Relaxed structures from a DFT study of As on Ga's site at the Ga core of the Frank partial of vacancy type in GaAs (F-43m)

They can include metastable forms and reference structures, such as a clean host or a free molecule. Learned potentials proposed many of the starting structures, and made any amorphous part.

The defect in the dipole's cell (As309Ga307), relaxed in r2SCAN:
616
Lattice="21.3215 -21.2769 -1.8854 20.0624 21.2769 1.9412 0 0 16.0337" pbc="T T T"
As 23.969 -11.875 0.05
Ga 26.288 -11.042 0.028
As 26.293 -8.584 0.032
Ga 28.541 -7.617 0.005
As 33.071 -7.46 0.031
Ga 7.865 -6.637 0.044
As 28.518 -5.209 0.018
Ga 24.012 -4.55 0.044
As 7.916 -4.168 0.032
Ga 30.563 -3.883 0.034
As 35.282 -3.737 0.049
Ga 10.28 -3.616 -0.031
Ga 3.353 -2.954 0.03
As 24.102 -2.114 0.048
Ga 29.547 -1.704 0.042
Ga 26.369 -1.252 0.046
As 3.497 -0.47 0.042
As 37.712 -0.355 0.049
As 19.104 -18.342 0.091
Ga 21.49 -17.579 0.093
As 21.581 -15.117 0.072
Ga 23.938 -14.338 0.059
Ga 16.943 -14.102 0.077
As 17 -11.636 0.07
Ga 19.346 -10.949 0.065
Ga 12.429 -10.402 0.077
As 19.38 -8.5 0.063
As 12.446 -7.947 0.089
Ga 21.702 -7.756 0.053
Ga 14.815 -7.39 0.059
Ga 35.274 -6.264 0.051
As 21.711 -5.311 0.054
As 14.849 -4.958 0.061
Ga 17.195 -4.328 0.067
Ga 37.639 -2.851 0.055
As 17.25 -1.909 0.089
Ga 19.564 -1.171 0.067
Ga 12.704 -0.596 0.095
As 26.468 1.106 0.195
Ga 14.955 2.116 0.215
As 12.6 1.736 0.87
Ga 9.471 7.565 1.786
As 7.358 6.182 1.938
As 14.091 7.652 1.923
As 9.533 10.023 1.874
As 16.306 11.025 1.949
Ga 11.685 11.329 1.911
Ga 27.458 -14.291 2.034
As 27.473 -11.79 2.039
Ga 29.687 -10.627 2.013
As 29.763 -8.165 2.029
Ga 25.153 -7.769 2.04
Ga 31.895 -6.789 2.039
As 25.159 -5.318 2.044
Ga 27.426 -4.404 2.034
As 31.894 -4.28 2.04
As 4.505 -3.832 2.032
Ga 6.894 -3.164 2.034
Ga 34.057 -2.937 2.046
As 27.754 -1.977 2.043
As 7.173 -0.651 2.023
As 34.067 -0.307 2.039
Ga 4.813 0.319 2.021
Ga 31.873 0.99 2.028
As 4.967 2.819 2.01
As 32.152 3.475 2.02
Ga 7.374 3.607 2.017
Ga 34.538 4.03 2.023
As 25.299 4.366 2.031
As 18.533 4.525 2.045
Ga 27.645 4.93 2.02
Ga 20.817 5.311 2.033
As 34.649 6.518 2.013
As 27.723 7.363 2.004
As 20.842 7.749 1.995
Ga 30.102 7.866 2.007
Ga 23.154 8.497 2.003
Ga 16.335 8.584 1.962
As 30.123 10.323 1.998
As 23.183 10.937 1.986
Ga 25.526 11.61 1.99
Ga 18.611 11.868 1.964
As 25.562 14.057 1.978
As 18.636 14.323 1.954
Ga 20.976 15.108 1.965
As 21.044 17.567 1.958
As 22.678 -18.406 2.102
Ga 17.934 -17.491 2.093
As 25.116 -15.148 2.067
As 18.06 -15.012 2.08
Ga 20.421 -14.278 2.077
As 20.478 -11.814 2.068
As 13.546 -11.335 2.071
Ga 22.815 -11.046 2.056
Ga 15.898 -10.716 2.074
As 22.843 -8.588 2.054
As 15.923 -8.266 2.074
As 8.959 -7.565 2.055
Ga 18.27 -7.623 2.068
Ga 11.308 -6.963 2.064
As 18.296 -5.186 2.072
As 11.325 -4.479 2.07
Ga 20.61 -4.455 2.061
Ga 13.734 -4.115 2.067
As 20.688 -2.018 2.063
As 13.708 -1.72 2.075
Ga 22.993 -1.252 2.055
Ga 16.085 -1.077 2.08
Ga 38.951 0.455 2.051
As 22.987 1.177 2.057
As 16.253 1.315 2.092
Ga 25.286 1.963 2.107
Ga 18.518 2.094 2.062
Ga 13.993 5.258 2.127
As 11.57 4.742 2.537
As 12.742 1.496 3.385
As 10.848 6.879 3.661
Ga 12.895 8.276 3.904
As 12.891 10.708 3.922
As 15.149 14.248 3.942
As 17.503 17.599 3.948
As 19.969 20.879 3.948
Ga 26.275 -11.043 4.045
As 26.285 -8.583 4.047
As 12.448 -7.937 4.045
Ga 28.521 -7.594 4.03
As 33.078 -7.475 4.04
As 28.512 -5.198 4.045
Ga 24.017 -4.547 4.049
Ga 30.566 -3.887 4.047
As 35.284 -3.738 4.048
Ga 3.353 -2.957 4.028
Ga 29.554 -1.707 4.026
Ga 26.378 -1.237 4.04
As 3.502 -0.473 4
Ga 1.162 0.398 3.996
As 30.539 0.494 4.039
Ga 35.359 0.513 4.036
Ga 15.038 2.11 4.028
As 8.553 2.613 4.045
As 35.614 3.046 4.031
Ga 3.747 3.652 3.996
As 28.735 4.118 4.041
As 21.912 4.455 4.038
Ga 31.123 4.481 4.037
Ga 24.217 5.201 4.049
Ga 17.427 5.348 4.047
As 31.209 6.939 4.017
Ga 33.573 7.482 4.019
As 24.268 7.63 4.003
As 17.435 7.781 3.987
Ga 26.609 8.278 3.988
Ga 19.73 8.59 3.999
As 26.64 10.712 3.986
As 19.746 11.038 3.976
Ga 29.015 11.252 4
Ga 15.129 11.771 3.951
Ga 22.071 11.807 3.985
As 22.118 14.261 3.974
Ga 24.473 14.972 3.983
Ga 17.466 15.13 3.956
Ga 19.871 18.402 3.956
As 19.104 -18.343 4.101
Ga 21.491 -17.583 4.106
As 21.579 -15.12 4.085
Ga 23.935 -14.343 4.075
Ga 16.942 -14.106 4.082
As 23.961 -11.878 4.063
As 17 -11.641 4.075
Ga 19.346 -10.95 4.072
Ga 12.435 -10.391 4.06
As 19.381 -8.5 4.07
Ga 21.705 -7.757 4.06
Ga 14.813 -7.37 4.084
Ga 7.858 -6.635 4.059
Ga 35.276 -6.266 4.056
As 21.715 -5.311 4.061
As 14.839 -4.934 4.094
Ga 17.19 -4.326 4.077
As 7.9 -4.162 4.063
Ga 37.639 -2.85 4.062
As 24.109 -2.112 4.055
As 17.246 -1.907 4.067
Ga 19.558 -1.167 4.058
Ga 12.709 -0.788 4.135
As 37.71 -0.353 4.053
Ga 8.247 0.112 4.148
As 26.407 1.145 4.077
As 19.554 1.264 4.093
Ga 21.849 2.021 4.055
As 15.168 4.503 4.088
Ga 10.269 -3.641 4.176
Ga 11.026 3.089 4.252
As 10.352 -1.222 4.816
Ga 28.626 1.829 4.801
Ga 9.558 7.322 5.786
As 9.599 9.87 5.83
As 7.346 6.145 5.901
As 13.991 7.522 5.938
Ga 11.686 11.305 5.924
Ga 27.492 -14.314 6.048
As 27.488 -11.808 6.036
Ga 29.719 -10.678 5.957
As 29.782 -8.203 6.003
Ga 31.899 -6.793 6.038
Ga 27.416 -4.387 6.046
As 31.904 -4.282 6.046
As 4.469 -3.847 6.041
As 27.749 -1.959 6.045
As 34.129 -0.339 6.049
Ga 4.665 0.339 6.03
Ga 31.937 0.872 6.039
Ga 25.213 1.903 6.038
As 4.95 2.821 5.999
As 32.151 3.414 6.03
Ga 7.374 3.598 6.018
Ga 34.524 4.022 6.034
As 25.338 4.337 6.028
Ga 27.667 5.059 6.024
Ga 20.804 5.297 6.042
As 34.647 6.51 6.026
As 27.708 7.457 6.012
As 20.854 7.738 5.998
Ga 30.104 7.884 6.015
Ga 16.245 8.516 5.98
Ga 23.165 8.489 6.003
As 30.13 10.337 6.007
As 23.185 10.93 5.989
As 16.28 10.98 5.961
Ga 25.531 11.588 5.996
Ga 18.588 11.846 5.975
As 25.561 14.041 5.99
As 18.626 14.309 5.963
Ga 20.966 15.103 5.972
As 21.042 17.564 5.962
As 22.689 -18.405 6.114
Ga 17.932 -17.49 6.102
As 25.134 -15.149 6.075
As 18.057 -15.01 6.09
Ga 20.417 -14.277 6.086
As 20.476 -11.813 6.077
As 13.536 -11.315 6.077
Ga 22.811 -11.043 6.067
Ga 15.897 -10.729 6.079
As 22.841 -8.585 6.064
As 15.924 -8.285 6.076
Ga 25.151 -7.764 6.052
As 8.972 -7.572 6.061
Ga 18.268 -7.628 6.075
Ga 11.357 -7.091 6.077
As 25.156 -5.314 6.054
As 18.292 -5.194 6.077
As 11.41 -4.664 6.084
Ga 20.606 -4.461 6.065
Ga 13.746 -4.012 6.101
Ga 6.836 -3.165 6.064
Ga 34.077 -2.954 6.054
As 20.661 -2.027 6.068
As 13.856 -1.568 6.143
Ga 22.972 -1.261 6.055
Ga 16.205 -1.034 6.088
As 6.924 -0.636 6.084
Ga 38.959 0.453 6.059
As 22.934 1.166 6.051
As 16.053 1.368 6.134
Ga 18.382 2.111 6.08
As 18.505 4.537 6.07
Ga 13.895 5.074 6.073
As 12.107 3.429 6.386
As 10.383 -1.186 7.343
Ga 28.626 1.831 7.271
As 10.703 6.859 7.843
Ga 12.828 8.198 7.936
As 12.874 10.66 7.935
Ga 26.288 -11.043 8.045
As 26.294 -8.586 8.049
Ga 28.546 -7.627 8.021
As 28.525 -5.221 8.032
As 7.916 -4.168 8.048
Ga 30.567 -3.89 8.045
Ga 10.279 -3.616 7.985
Ga 3.353 -2.954 8.047
Ga 29.555 -1.709 8.043
Ga 26.375 -1.232 8.043
Ga 8.333 0.208 7.964
Ga 1.16 0.399 8.035
As 30.537 0.494 8.038
As 26.407 1.15 8
As 8.584 2.821 8.045
As 35.614 3.044 8.039
Ga 3.767 3.652 8.005
As 28.735 4.124 8.014
As 21.92 4.453 8.038
Ga 31.124 4.483 8.018
Ga 24.222 5.2 8.008
As 31.209 6.941 8.018
Ga 33.57 7.496 8.023
As 24.266 7.629 8.01
As 17.444 7.781 7.98
Ga 26.607 8.275 8.031
Ga 19.736 8.588 7.99
As 26.637 10.708 8.012
As 19.746 11.035 7.979
Ga 29.009 11.249 8.01
Ga 15.109 11.756 7.957
Ga 22.069 11.803 7.987
As 15.142 14.243 7.951
As 22.108 14.255 7.978
Ga 24.459 14.962 7.987
Ga 17.462 15.129 7.963
As 17.505 17.6 7.955
Ga 19.877 18.405 7.965
As 19.994 20.882 7.956
As 19.104 -18.342 8.107
Ga 21.49 -17.579 8.11
As 21.581 -15.117 8.089
Ga 23.938 -14.339 8.076
Ga 16.944 -14.101 8.093
As 23.968 -11.876 8.066
As 17 -11.636 8.087
Ga 19.346 -10.949 8.081
Ga 12.429 -10.402 8.094
As 19.38 -8.499 8.079
As 12.446 -7.948 8.106
Ga 21.702 -7.755 8.069
As 33.072 -7.461 8.051
Ga 14.814 -7.39 8.076
Ga 7.865 -6.637 8.06
Ga 35.274 -6.264 8.068
As 21.712 -5.309 8.069
As 14.848 -4.959 8.078
Ga 24.013 -4.545 8.058
Ga 17.194 -4.329 8.083
As 35.283 -3.737 8.068
Ga 37.64 -2.851 8.072
As 24.108 -2.11 8.054
As 17.246 -1.91 8.105
Ga 19.559 -1.173 8.084
Ga 12.704 -0.596 8.112
As 3.496 -0.47 8.059
As 37.711 -0.355 8.066
Ga 35.361 0.511 8.061
As 19.561 1.258 8.052
Ga 21.855 2.019 8.051
As 15.109 4.519 8.117
Ga 17.383 5.351 8.078
Ga 14.954 2.116 8.234
Ga 10.728 4.353 8.16
As 12.6 1.735 8.889
Ga 9.471 7.564 9.804
As 14.091 7.652 9.94
As 9.533 10.022 9.894
Ga 11.685 11.328 9.93
Ga 29.687 -10.627 10.033
As 29.763 -8.164 10.049
Ga 27.425 -4.405 10.035
As 4.505 -3.833 10.049
As 27.752 -1.978 10.034
As 7.173 -0.651 10.04
Ga 4.812 0.318 10.038
Ga 31.875 0.991 10.047
Ga 25.286 1.963 9.973
As 4.967 2.819 10.027
As 32.153 3.475 10.038
Ga 7.374 3.606 10.034
Ga 34.538 4.03 10.04
As 25.299 4.367 10.03
Ga 27.645 4.93 10.036
Ga 20.818 5.311 10.035
As 7.358 6.182 9.955
As 34.649 6.518 10.029
As 27.723 7.363 10.021
As 20.842 7.749 10.007
Ga 30.102 7.866 10.024
Ga 23.153 8.499 10.004
Ga 16.335 8.584 9.979
As 30.123 10.323 10.016
As 23.183 10.938 9.994
As 16.306 11.026 9.966
Ga 25.526 11.61 10.003
Ga 18.61 11.868 9.98
As 25.562 14.057 9.994
As 18.636 14.323 9.971
Ga 20.975 15.108 9.983
As 21.044 17.567 9.975
As 22.678 -18.406 10.119
Ga 17.935 -17.491 10.11
As 25.116 -15.148 10.084
As 18.06 -15.012 10.097
Ga 20.421 -14.278 10.094
Ga 27.458 -14.291 10.052
As 20.478 -11.814 10.084
As 27.473 -11.79 10.057
As 13.545 -11.336 10.087
Ga 22.815 -11.046 10.073
Ga 15.898 -10.717 10.09
As 22.843 -8.588 10.07
As 15.923 -8.266 10.091
Ga 25.153 -7.769 10.056
As 8.959 -7.563 10.071
Ga 18.27 -7.623 10.084
Ga 11.309 -6.961 10.081
Ga 31.895 -6.789 10.057
As 25.159 -5.319 10.056
As 18.297 -5.186 10.088
As 11.326 -4.478 10.087
Ga 20.611 -4.455 10.076
As 31.893 -4.278 10.057
Ga 13.735 -4.114 10.084
Ga 6.894 -3.165 10.051
Ga 34.057 -2.937 10.064
As 20.689 -2.017 10.077
As 13.709 -1.72 10.092
Ga 22.994 -1.252 10.058
Ga 16.086 -1.076 10.098
As 34.067 -0.307 10.058
Ga 38.951 0.455 10.068
As 22.988 1.177 10.05
As 16.255 1.315 10.109
Ga 18.52 2.095 10.078
As 18.533 4.525 10.058
Ga 13.993 5.259 10.143
As 11.57 4.742 10.552
As 12.746 1.497 11.404
As 10.848 6.879 11.679
As 26.474 1.103 11.879
Ga 12.895 8.276 11.922
As 12.891 10.708 11.941
Ga 28.517 -7.584 12.046
Ga 3.354 -2.958 12.045
Ga 29.546 -1.701 12.027
Ga 26.374 -1.255 12.039
As 3.502 -0.474 12.017
Ga 1.162 0.398 12.013
Ga 21.865 2.032 12.046
Ga 15.042 2.11 12.045
As 35.615 3.047 12.048
Ga 3.747 3.652 12.013
Ga 24.2 5.219 12.03
As 31.208 6.936 12.034
Ga 33.572 7.48 12.036
As 24.266 7.644 12.007
As 17.437 7.781 12.003
Ga 26.61 8.283 12.002
Ga 19.732 8.589 12.013
As 26.641 10.716 12.002
As 19.747 11.037 11.991
Ga 29.016 11.254 12.016
Ga 15.13 11.77 11.969
Ga 22.073 11.802 12
As 15.149 14.248 11.96
As 22.119 14.258 11.989
Ga 24.473 14.972 12
Ga 17.466 15.13 11.973
As 17.504 17.599 11.965
Ga 19.871 18.401 11.974
As 19.969 20.878 11.966
As 19.105 -18.343 12.118
Ga 21.492 -17.583 12.123
As 21.579 -15.119 12.101
Ga 23.935 -14.342 12.091
Ga 16.942 -14.107 12.099
As 23.961 -11.877 12.08
As 17 -11.642 12.092
Ga 19.346 -10.951 12.089
Ga 26.275 -11.041 12.062
Ga 12.439 -10.387 12.076
As 26.284 -8.581 12.063
As 19.381 -8.501 12.086
As 12.45 -7.933 12.062
Ga 21.704 -7.757 12.076
As 33.077 -7.472 12.059
Ga 14.815 -7.368 12.101
Ga 7.858 -6.634 12.076
Ga 35.276 -6.265 12.074
As 21.714 -5.312 12.077
As 28.503 -5.186 12.059
As 14.842 -4.931 12.111
Ga 24.017 -4.552 12.064
Ga 17.193 -4.324 12.093
As 7.901 -4.161 12.08
Ga 30.56 -3.881 12.06
As 35.282 -3.738 12.065
Ga 37.639 -2.85 12.079
As 24.106 -2.115 12.062
As 17.251 -1.904 12.084
Ga 19.564 -1.165 12.073
As 37.711 -0.354 12.07
As 30.54 0.497 12.059
Ga 35.361 0.514 12.053
As 19.567 1.267 12.107
As 8.554 2.613 12.062
As 28.728 4.115 12.064
As 15.169 4.503 12.103
As 21.905 4.463 12.05
Ga 31.119 4.476 12.056
Ga 17.429 5.348 12.061
Ga 10.269 -3.641 12.193
Ga 12.71 -0.788 12.152
Ga 8.248 0.112 12.165
Ga 11.028 3.09 12.267
As 10.354 -1.222 12.832
Ga 28.603 1.818 12.81
Ga 9.558 7.323 13.803
As 9.599 9.871 13.849
As 7.346 6.145 13.918
Ga 11.685 11.307 13.942
Ga 29.717 -10.672 13.973
As 29.777 -8.195 14.02
Ga 4.666 0.339 14.047
As 4.951 2.821 14.016
As 32.152 3.408 14.046
Ga 7.375 3.599 14.035
As 25.323 4.463 14.042
Ga 27.686 5.081 14.041
As 34.647 6.51 14.043
As 13.993 7.523 13.955
As 27.713 7.476 14.029
As 20.855 7.74 14.015
Ga 30.111 7.893 14.031
Ga 16.248 8.516 13.997
Ga 23.167 8.486 14.02
As 30.135 10.345 14.024
As 23.187 10.927 14.006
As 16.282 10.979 13.978
Ga 25.531 11.589 14.013
Ga 18.59 11.845 13.992
As 25.561 14.041 14.007
As 18.627 14.307 13.98
Ga 20.968 15.099 13.989
As 21.043 17.561 13.979
As 22.69 -18.405 14.131
Ga 17.933 -17.489 14.119
As 25.135 -15.149 14.092
As 18.057 -15.01 14.107
Ga 20.418 -14.276 14.103
Ga 27.492 -14.312 14.064
As 20.476 -11.813 14.094
As 27.488 -11.806 14.053
As 13.535 -11.316 14.094
Ga 22.811 -11.043 14.084
Ga 15.896 -10.73 14.096
As 22.841 -8.585 14.081
As 15.924 -8.286 14.093
Ga 25.15 -7.763 14.069
As 8.973 -7.57 14.078
Ga 18.268 -7.629 14.092
Ga 11.359 -7.09 14.094
Ga 31.894 -6.787 14.055
As 25.155 -5.312 14.071
As 18.293 -5.194 14.094
As 11.412 -4.662 14.101
Ga 20.606 -4.462 14.082
Ga 27.411 -4.372 14.064
As 31.894 -4.274 14.062
Ga 13.748 -4.01 14.118
As 4.469 -3.848 14.058
Ga 6.836 -3.166 14.081
Ga 34.073 -2.953 14.071
As 20.667 -2.026 14.084
As 27.738 -1.939 14.064
Ga 22.987 -1.277 14.072
Ga 16.208 -1.033 14.104
As 6.924 -0.636 14.101
As 34.133 -0.339 14.066
Ga 38.959 0.453 14.076
Ga 31.94 0.864 14.056
As 22.899 1.158 14.071
As 25.288 1.911 14.054
Ga 18.393 2.11 14.096
Ga 34.524 4.021 14.051
As 18.504 4.537 14.086
Ga 13.898 5.075 14.09
Ga 20.801 5.3 14.059
As 13.858 -1.566 14.159
As 16.061 1.369 14.151
As 12.108 3.433 14.401
Ga 28.6 1.818 15.296
As 10.383 -1.186 15.359
As 10.704 6.858 15.86
Ga 8.334 0.208 15.981
Ga 3.767 3.652 16.022
As 28.726 4.12 16.025
Ga 31.119 4.477 16.033
As 31.207 6.937 16.034
Ga 33.568 7.494 16.041
As 24.264 7.64 16.039
As 17.445 7.78 15.998
Ga 12.829 8.198 15.953
Ga 19.738 8.587 16.01
As 12.874 10.66 15.951
As 26.638 10.712 16.03
As 19.747 11.034 15.997
Ga 29.01 11.252 16.027
Ga 15.109 11.756 15.973
Ga 22.071 11.797 16.007
As 15.142 14.242 15.968
As 22.11 14.251 15.997
Ga 24.46 14.961 16.004
Ga 17.462 15.128 15.98
As 17.505 17.6 15.972
Ga 19.877 18.404 15.981
As 19.994 20.881 15.973
Ga 1.16 0.399 16.051
As 30.537 0.496 16.05
Ga 35.362 0.512 16.079
As 19.571 1.26 16.072
Ga 21.866 2.03 16.096
As 8.585 2.821 16.062
As 35.615 3.044 16.055
As 15.11 4.519 16.134
As 21.913 4.46 16.06
Ga 24.206 5.215 16.059
Ga 17.384 5.351 16.097
Ga 26.608 8.28 16.052
Ga 10.729 4.352 16.178
